Relaxed structures from a DFT study of CF4 adsorbed on Si(111), with one CH3 on each top Si atom

They can include metastable forms and reference structures, such as a clean host or a free molecule. Learned potentials proposed many of the starting structures, and made any amorphous part.

A slab (C10F4H36Si54), relaxed in r2SCAN+rVV10 with the first 27 atoms held:
104
Lattice="11.531 0 0 -5.7655 9.9862 0 0 0 28" pbc="T T F"
H 1.919 1.111 5
H 5.762 1.111 5
H 9.606 1.111 5
H -0.003 4.44 5
H 3.841 4.44 5
H 7.684 4.44 5
H -1.925 7.769 5
H 1.919 7.769 5
H 5.762 7.769 5
Si 1.922 1.11 6.495
Si 5.766 1.11 6.495
Si 9.609 1.11 6.495
Si 0 4.438 6.495
Si 3.844 4.438 6.495
Si 7.687 4.438 6.495
Si -1.922 7.767 6.495
Si 1.922 7.767 6.495
Si 5.766 7.767 6.495
Si 0 0 7.28
Si 3.844 0 7.28
Si 7.687 0 7.28
Si -1.922 3.329 7.28
Si 1.922 3.329 7.28
Si 5.766 3.329 7.28
Si -3.844 6.657 7.28
Si 0 6.657 7.28
Si 3.844 6.657 7.28
Si 0 0.001 9.629
Si 3.843 0.001 9.628
Si 7.687 0.001 9.628
Si -1.922 3.33 9.628
Si 1.921 3.33 9.628
Si 5.765 3.33 9.628
Si -3.844 6.659 9.629
Si -0.001 6.658 9.628
Si 3.843 6.659 9.629
Si 0 2.22 10.414
Si 3.843 2.22 10.412
Si 7.688 2.22 10.413
Si -1.922 5.549 10.415
Si 1.922 5.549 10.414
Si 5.766 5.549 10.414
Si -3.844 8.877 10.414
Si 0 8.877 10.413
Si 3.844 8.877 10.414
Si 0 2.219 12.764
Si 3.843 2.22 12.761
Si 7.688 2.22 12.762
Si -1.923 5.548 12.765
Si 1.921 5.549 12.763
Si 5.766 5.549 12.763
Si -3.844 8.877 12.764
Si 0 8.876 12.762
Si 3.844 8.877 12.764
Si 5.766 1.11 13.547
Si 1.923 1.11 13.555
Si 9.609 1.11 13.555
Si 0 4.438 13.555
Si 3.843 4.44 13.552
Si 7.687 4.438 13.555
Si -1.921 7.768 13.555
Si 1.922 7.768 13.554
Si 5.766 7.767 13.555
C 1.927 1.117 15.461
C 5.768 1.115 15.453
C 9.61 1.113 15.461
C 0.002 4.441 15.461
C 3.851 4.437 15.457
C 7.685 4.44 15.461
C -1.919 7.772 15.461
C 1.923 7.769 15.46
C 5.768 7.769 15.461
H 6.375 0.299 15.849
H 4.755 1 15.842
H 10.015 2.049 15.849
H 2.329 2.055 15.846
H 6.174 2.052 15.836
H 4.465 3.62 15.838
H 6.671 4.333 15.85
H 0.408 5.376 15.849
H 4.254 5.372 15.849
H -1.512 8.707 15.849
H 2.331 8.704 15.85
H 6.175 8.703 15.849
H 2.54 0.304 15.855
H 10.217 0.295 15.852
H 0.916 0.997 15.854
H 8.597 0.998 15.852
H 0.609 3.623 15.852
H 8.284 3.617 15.855
H -1.01 4.326 15.852
H 2.842 4.312 15.855
H 8.097 5.373 15.851
H 2.528 6.95 15.851
H 6.373 6.949 15.851
H -1.314 6.953 15.853
H -2.932 7.658 15.853
H 0.91 7.656 15.852
H 4.755 7.655 15.852
F 3.9 2.176 18.203
F 5.777 3.251 18.265
F 5.715 1.153 18.785
C 5.056 2.299 18.839
F 4.831 2.621 20.103

A slab (C10F4H36Si54), relaxed in r2SCAN+rVV10 with the first 27 atoms held:
104
Lattice="11.531 0 0 -5.7655 9.9862 0 0 0 28" pbc="T T F"
H 1.919 1.111 5
H 5.762 1.111 5
H 9.606 1.111 5
H -0.003 4.44 5
H 3.841 4.44 5
H 7.684 4.44 5
H -1.925 7.769 5
H 1.919 7.769 5
H 5.762 7.769 5
Si 1.922 1.11 6.495
Si 5.766 1.11 6.495
Si 9.609 1.11 6.495
Si 0 4.438 6.495
Si 3.844 4.438 6.495
Si 7.687 4.438 6.495
Si -1.922 7.767 6.495
Si 1.922 7.767 6.495
Si 5.766 7.767 6.495
Si 0 0 7.28
Si 3.844 0 7.28
Si 7.687 0 7.28
Si -1.922 3.329 7.28
Si 1.922 3.329 7.28
Si 5.766 3.329 7.28
Si -3.844 6.657 7.28
Si 0 6.657 7.28
Si 3.844 6.657 7.28
Si 0 0 9.629
Si 3.843 0.001 9.629
Si 7.687 0.001 9.628
Si -1.922 3.329 9.629
Si 1.922 3.329 9.629
Si 5.765 3.33 9.628
Si -3.844 6.658 9.629
Si 0 6.658 9.629
Si 3.843 6.657 9.628
Si 0.001 2.22 10.413
Si 3.844 2.219 10.415
Si 7.687 2.22 10.413
Si -1.922 5.548 10.414
Si 1.922 5.548 10.415
Si 5.766 5.548 10.415
Si -3.844 8.877 10.415
Si 0 8.877 10.414
Si 3.844 8.876 10.412
Si 0.002 2.22 12.762
Si 3.844 2.219 12.765
Si 7.687 2.219 12.761
Si -1.922 5.548 12.764
Si 1.922 5.548 12.765
Si 5.765 5.548 12.765
Si -3.844 8.876 12.764
Si 0 8.876 12.764
Si 3.843 8.875 12.761
Si 9.611 1.109 13.546
Si 1.922 1.109 13.555
Si 5.767 1.109 13.555
Si 0 4.438 13.556
Si 3.844 4.438 13.556
Si 7.687 4.438 13.554
Si -1.921 7.767 13.555
Si 1.922 7.767 13.556
Si 5.765 7.767 13.555
C 1.92 1.111 15.461
C 5.769 1.11 15.461
C 9.598 1.108 15.451
C 0.001 4.437 15.462
C 3.847 4.439 15.462
C 7.692 4.438 15.46
C -1.92 7.769 15.461
C 1.925 7.77 15.462
C 5.764 7.771 15.461
H 8.578 0.986 15.82
H 9.991 2.044 15.85
H 8.308 3.625 15.848
H 8.09 5.376 15.85
H 6.17 8.707 15.85
H 2.524 0.291 15.854
H 6.372 0.288 15.852
H 10.201 0.291 15.851
H 0.907 0.999 15.851
H 4.757 1 15.854
H 2.328 2.045 15.851
H 6.181 2.042 15.852
H 0.607 3.617 15.852
H 4.454 3.62 15.852
H -1.012 4.322 15.853
H 2.835 4.323 15.854
H 6.682 4.311 15.855
H 0.408 5.371 15.852
H 4.254 5.374 15.851
H 2.528 6.949 15.853
H -1.313 6.95 15.852
H 6.371 6.953 15.854
H -2.932 7.654 15.853
H 0.913 7.66 15.855
H 4.751 7.656 15.851
H -1.513 8.704 15.85
H 2.336 8.704 15.85
F 7.838 2.244 18.203
F 7.829 0.083 18.29
C 8.305 1.186 18.849
F 9.626 1.178 18.788
F 7.921 1.238 20.114

A slab (C10F4H36Si54), relaxed in r2SCAN+rVV10 with the first 27 atoms held:
104
Lattice="11.531 0 0 -5.7655 9.9862 0 0 0 28" pbc="T T F"
H 1.919 1.111 5
H 5.762 1.111 5
H 9.606 1.111 5
H -0.003 4.44 5
H 3.841 4.44 5
H 7.684 4.44 5
H -1.925 7.769 5
H 1.919 7.769 5
H 5.762 7.769 5
Si 1.922 1.11 6.495
Si 5.766 1.11 6.495
Si 9.609 1.11 6.495
Si 0 4.438 6.495
Si 3.844 4.438 6.495
Si 7.687 4.438 6.495
Si -1.922 7.767 6.495
Si 1.922 7.767 6.495
Si 5.766 7.767 6.495
Si 0 0 7.28
Si 3.844 0 7.28
Si 7.687 0 7.28
Si -1.922 3.329 7.28
Si 1.922 3.329 7.28
Si 5.766 3.329 7.28
Si -3.844 6.657 7.28
Si 0 6.657 7.28
Si 3.844 6.657 7.28
Si 0 0 9.628
Si 3.843 0 9.629
Si 7.687 0 9.628
Si -1.922 3.329 9.628
Si 1.922 3.329 9.628
Si 5.765 3.33 9.629
Si -3.844 6.658 9.629
Si 0 6.658 9.629
Si 3.843 6.657 9.628
Si 0.001 2.22 10.412
Si 3.844 2.219 10.415
Si 7.687 2.22 10.412
Si -1.921 5.548 10.415
Si 1.922 5.548 10.415
Si 5.766 5.548 10.416
Si -3.843 8.877 10.415
Si 0 8.877 10.415
Si 3.844 8.876 10.412
Si 0.002 2.219 12.761
Si 3.843 2.219 12.765
Si 7.685 2.22 12.761
Si -1.922 5.547 12.765
Si 1.922 5.547 12.765
Si 5.765 5.549 12.766
Si -3.844 8.876 12.765
Si 0 8.876 12.765
Si 3.843 8.875 12.761
Si 9.609 1.111 13.543
Si 1.922 1.108 13.555
Si 5.766 1.109 13.555
Si 0 4.437 13.555
Si 3.844 4.438 13.556
Si 7.688 4.438 13.555
Si -1.921 7.766 13.555
Si 1.923 7.766 13.555
Si 5.765 7.768 13.557
C 9.62 1.1 15.447
C 1.923 1.108 15.462
C 5.772 1.111 15.462
C 0.003 4.433 15.461
C 3.845 4.439 15.462
C 7.692 4.435 15.462
C -1.919 7.767 15.462
C 1.926 7.771 15.461
C 5.766 7.77 15.464
H 10.233 0.275 15.815
H 8.612 0.976 15.848
H 6.18 2.046 15.849
H 10.03 2.029 15.847
H 0.609 3.612 15.849
H 8.297 3.614 15.85
H 2.324 8.71 15.849
H 2.526 0.286 15.851
H 6.38 0.292 15.851
H 0.91 0.996 15.853
H 4.761 0.996 15.856
H 2.333 2.041 15.853
H 4.453 3.622 15.853
H -1.009 4.317 15.853
H 2.833 4.323 15.853
H 6.68 4.321 15.854
H 0.411 5.366 15.853
H 4.25 5.375 15.851
H 8.101 5.368 15.853
H -1.314 6.946 15.851
H 6.37 6.949 15.854
H 2.54 6.959 15.854
H 0.915 7.647 15.854
H -2.931 7.655 15.854
H 4.754 7.658 15.857
H -1.509 8.701 15.851
H 6.175 8.703 15.855
F 3.735 9.092 18.235
F 11.299 0.307 18.317
F 9.378 1.205 18.742
C 10.106 0.107 18.858
F 4.484 9.79 20.138

A slab (C10F4H36Si54), relaxed in r2SCAN+rVV10 with the first 27 atoms held:
104
Lattice="11.531 0 0 -5.7655 9.9862 0 0 0 28" pbc="T T F"
H 1.919 1.111 5
H 5.762 1.111 5
H 9.606 1.111 5
H -0.003 4.44 5
H 3.841 4.44 5
H 7.684 4.44 5
H -1.925 7.769 5
H 1.919 7.769 5
H 5.762 7.769 5
Si 1.922 1.11 6.495
Si 5.766 1.11 6.495
Si 9.609 1.11 6.495
Si 0 4.438 6.495
Si 3.844 4.438 6.495
Si 7.687 4.438 6.495
Si -1.922 7.767 6.495
Si 1.922 7.767 6.495
Si 5.766 7.767 6.495
Si 0 0 7.28
Si 3.844 0 7.28
Si 7.687 0 7.28
Si -1.922 3.329 7.28
Si 1.922 3.329 7.28
Si 5.766 3.329 7.28
Si -3.844 6.657 7.28
Si 0 6.657 7.28
Si 3.844 6.657 7.28
Si 3.843 0 9.629
Si 7.686 0 9.629
Si 11.53 0 9.629
Si 1.92 3.329 9.629
Si 5.765 3.329 9.629
Si 9.608 3.329 9.629
Si -3.844 6.658 9.629
Si -0.002 6.658 9.629
Si 3.843 6.658 9.629
Si -0.001 2.219 10.414
Si 3.843 2.218 10.413
Si 7.687 2.219 10.415
Si -1.923 5.547 10.415
Si 1.921 5.548 10.413
Si 5.765 5.548 10.413
Si -3.844 8.876 10.414
Si -0.001 8.876 10.415
Si 3.843 8.876 10.415
Si -0.002 2.218 12.764
Si 3.842 2.217 12.762
Si 7.685 2.218 12.765
Si -1.923 5.546 12.766
Si 1.919 5.547 12.762
Si 5.765 5.547 12.763
Si -3.845 8.874 12.765
Si -0.002 8.876 12.765
Si 3.842 8.875 12.765
Si 3.842 4.437 13.547
Si 1.92 1.107 13.553
Si 5.764 1.109 13.556
Si 9.608 1.108 13.555
Si -0.001 4.436 13.556
Si 7.686 4.436 13.556
Si -1.923 7.765 13.556
Si 1.921 7.765 13.556
Si 5.764 7.765 13.555
C 1.923 1.116 15.459
C 5.76 1.11 15.462
C 9.61 1.109 15.462
C 0.003 4.434 15.462
C 3.841 4.437 15.453
C 7.685 4.437 15.462
C -1.922 7.766 15.462
C 1.921 7.765 15.462
C 5.765 7.766 15.462
H 4.747 0.99 15.85
H 2.326 2.055 15.84
H 4.447 3.616 15.841
H 2.827 4.321 15.838
H 4.247 5.37 15.847
H 2.535 0.303 15.856
H 6.369 0.294 15.855
H 10.216 0.29 15.852
H 0.912 1 15.854
H 8.597 0.995 15.853
H 6.159 2.047 15.855
H 10.016 2.044 15.851
H 0.604 3.61 15.85
H 8.29 3.617 15.853
H -1.01 4.325 15.854
H 6.672 4.323 15.853
H 0.416 5.365 15.855
H 8.092 5.371 15.853
H -1.316 6.947 15.853
H 2.528 6.946 15.853
H 6.371 6.946 15.852
H 0.909 7.648 15.852
H -2.935 7.651 15.853
H 4.753 7.652 15.853
H -1.516 8.701 15.852
H 2.327 8.699 15.852
H 6.173 8.7 15.851
F 3.86 2.299 18.218
F 1.995 3.396 18.282
C 3.185 3.251 18.847
F 3.853 4.391 18.771
F 3.03 2.913 20.117
